Relaxed point defects in Ba3Zn2Ga (C2/c)

Each is one defect in a periodic cell, named by the atoms that it adds and removes. Nearby atoms may have rearranged, and its site needn't be the most stable one. Unless it was free, the lattice is the bulk crystal's, which may come from another functional.

One interstitial H atom (Ba18Ga6HZn12, net moment 1 μB), relaxed in r2SCAN with the lattice free:
37
Lattice="0.0014 11.0557 -0.0022 -6.7959 5.5256 6.9396 16.1512 -16.5815 0.101" pbc="T T T"
Zn 12.444 -3.197 0.62
Ba 7.098 -1.071 0.628
Zn 7.032 2.362 0.595
Ba 1.666 4.462 0.604
Zn 1.684 7.902 0.586
Ba 12.478 -6.62 0.675
Ba -0.359 1.105 1.719
Ga -0.368 8.751 1.695
Ba 10.42 -9.956 1.8
Ba 5.019 -4.302 1.776
Ga 10.414 -2.303 1.797
Ga 5.024 3.305 1.766
H 5.569 -1.448 2.706
Ba -2.405 4.438 2.846
Ba 8.359 -6.611 2.906
Ba 2.982 -1.073 2.945
Zn 3.004 2.363 2.907
Zn -2.366 7.874 2.909
Zn 8.439 -3.191 2.992
Zn 0.956 3.205 4.041
Zn 11.734 -7.863 4.131
Ba 11.773 -4.424 4.149
Zn 6.35 -2.274 4.11
Ba 6.352 1.074 4.053
Ba 0.976 6.654 4.08
Ga -1.05 2.334 5.223
Ba 4.345 4.424 5.238
Ba -1.087 9.985 5.234
Ga 9.701 -8.733 5.271
Ga 4.336 -3.241 5.336
Ba 9.729 -1.08 5.274
Ba 7.612 -4.363 6.319
Zn -3.096 3.217 6.348
Zn 7.678 -7.852 6.422
Zn 2.292 -2.322 6.41
Ba 2.273 1.113 6.372
Ba -3.104 6.648 6.373

One Zn vacancy (Ba24Ga8Zn15), relaxed in r2SCAN:
47
Lattice="9.3432 0 7.0529 1.3933 11.0432 -6.9656 -1.3933 11.0432 6.9656" pbc="T T T"
Ga 1.054 8.798 -5.212
Ba 1.173 12.26 -5.015
Ba 2.379 6.653 -2.856
Ga 0.424 13.48 -1.787
Ba 3.573 12.249 -0.787
Zn 3.687 8.77 -0.57
Ba 1.763 4.425 0.587
Zn 1.669 7.84 0.574
Zn 7.033 13.408 0.61
Zn 1.648 18.885 0.574
Ba 7.075 10.011 0.656
Ba 1.647 15.493 0.68
Ga 5.123 3.28 1.749
Ga 4.963 14.229 1.692
Ba 5.044 6.664 1.757
Ga -0.335 8.726 1.772
Ba 5.004 17.628 1.759
Zn 3.188 2.204 2.847
Ba 2.969 9.942 2.863
Zn 3 13.367 2.937
Ba 3.03 20.927 2.879
Zn 8.388 7.885 2.991
Ba 8.269 15.503 2.953
Ba 0.957 6.536 4.099
Zn 6.342 8.705 4.117
Ba 6.324 12.145 4.105
Zn 0.983 14.257 4.081
Zn 6.342 19.732 4.115
Ba 6.415 1.095 4.165
Ba 4.383 4.424 5.223
Ga 4.314 7.803 5.237
Ba 4.315 15.476 5.24
Ba -1.035 9.955 5.275
Ga -1.019 13.364 5.253
Ga 4.327 18.877 5.291
Ba 9.637 9.968 5.355
Zn 2.296 8.665 6.391
Ba 2.308 12.122 6.365
Zn 7.725 14.262 6.431
Ba 7.672 6.595 6.469
Ba 7.642 17.666 6.459
Zn 7.733 3.173 6.552
Ba 5.649 9.93 7.624
Zn 5.714 13.364 7.55
Ba 8.983 12.144 8.838
Ba 6.969 15.498 9.949
Zn 6.99 7.862 9.975

One Ba vacancy (Ba23Ga8Zn16), relaxed in r2SCAN:
47
Lattice="9.3432 0 7.0529 1.3933 11.0432 -6.9656 -1.3933 11.0432 6.9656" pbc="T T T"
Ba 1.184 12.34 -5.28
Ga 1.087 8.763 -5.175
Ba 2.32 6.536 -2.655
Zn 2.463 14.194 -2.739
Zn 3.716 8.787 -0.517
Ba 3.724 12.152 -0.493
Zn 1.647 8.047 0.603
Zn 7.037 13.317 0.648
Ba 1.696 15.518 0.613
Zn 1.664 18.928 0.569
Ba 7.086 9.896 0.694
Ba 4.779 6.501 1.726
Ga 5.06 14.284 1.84
Ba 4.987 17.671 1.776
Ga 5.138 3.124 1.875
Zn 3.029 2.442 2.928
Zn 3.004 13.416 2.93
Ba 8.319 15.477 2.919
Zn 8.414 7.831 3.019
Ba 2.978 10.031 2.981
Ba 2.969 20.977 2.95
Ba 1.027 6.538 3.936
Zn 0.899 14.2 3.921
Zn 6.335 8.593 4.095
Ba 6.377 12.129 4.142
Zn 6.32 19.703 4.112
Ba 6.387 0.982 4.157
Ga 4.298 7.777 5.237
Ba -1.023 9.942 5.195
Ba 9.697 10.023 5.248
Ba 4.381 4.402 5.316
Ga 9.687 13.407 5.265
Ba 4.326 15.454 5.271
Ga 4.301 18.843 5.297
Zn 7.602 3.127 6.375
Zn 2.289 8.73 6.378
Zn 7.66 14.281 6.406
Ba 7.662 17.678 6.447
Ba 7.819 6.543 6.484
Ba 2.133 12.354 6.465
Zn 5.66 13.329 7.534
Ba 5.621 9.912 7.586
Ba 8.961 12.176 8.699
Ga 8.952 8.828 8.798
Zn 6.964 7.847 9.93
Ba 6.899 15.488 9.862
Ga 8.29 13.432 12.262

One Ga vacancy (Ba24Ga7Zn16), relaxed in r2SCAN:
47
Lattice="9.3432 0 7.0529 1.3933 11.0432 -6.9656 -1.3933 11.0432 6.9656" pbc="T T T"
Ga 1.045 8.766 -5.224
Ba 1.045 12.182 -5.224
Ba 2.409 6.615 -2.912
Zn 2.348 14.292 -2.917
Ba 0.424 9.955 -1.799
Ga 0.364 13.33 -1.73
Zn 3.743 8.802 -0.55
Ba 3.692 12.177 -0.601
Zn 1.756 7.823 0.541
Ba 1.761 4.39 0.57
Zn 7.039 13.391 0.623
Ba 1.683 15.486 0.562
Zn 1.655 18.912 0.572
Ba 7.065 9.97 0.68
Ba -0.348 12.088 1.741
Ba 4.974 17.675 1.748
Ga 5.019 3.202 1.771
Ba 5.066 6.631 1.822
Ga 5.021 14.245 1.8
Zn 3.001 2.347 2.947
Ba 3.081 9.971 2.887
Zn 2.984 13.374 2.908
Ba 2.974 21.013 2.89
Zn 8.385 7.868 2.998
Ba 8.279 15.433 3
Ba 0.882 6.723 3.873
Zn 0.952 14.214 4.038
Zn 6.297 19.845 4.12
Ba 6.347 1.134 4.171
Zn 6.4 8.679 4.207
Ba 6.392 12.097 4.185
Ba 4.323 4.48 5.268
Ga 4.323 7.857 5.268
Ba 4.323 15.429 5.268
Ga 4.323 18.84 5.268
Zn 2.246 8.679 6.329
Ba 2.254 12.097 6.351
Zn 7.691 3.249 6.487
Zn 7.694 14.214 6.497
Ba 7.631 17.659 6.482
Ba 7.765 6.723 6.663
Ba 5.566 9.971 7.649
Zn 5.662 13.374 7.628
Zn 6.891 7.823 9.995
Ba 6.964 15.486 9.973
Ba 8.223 9.955 12.335
Ga 8.283 13.33 12.266
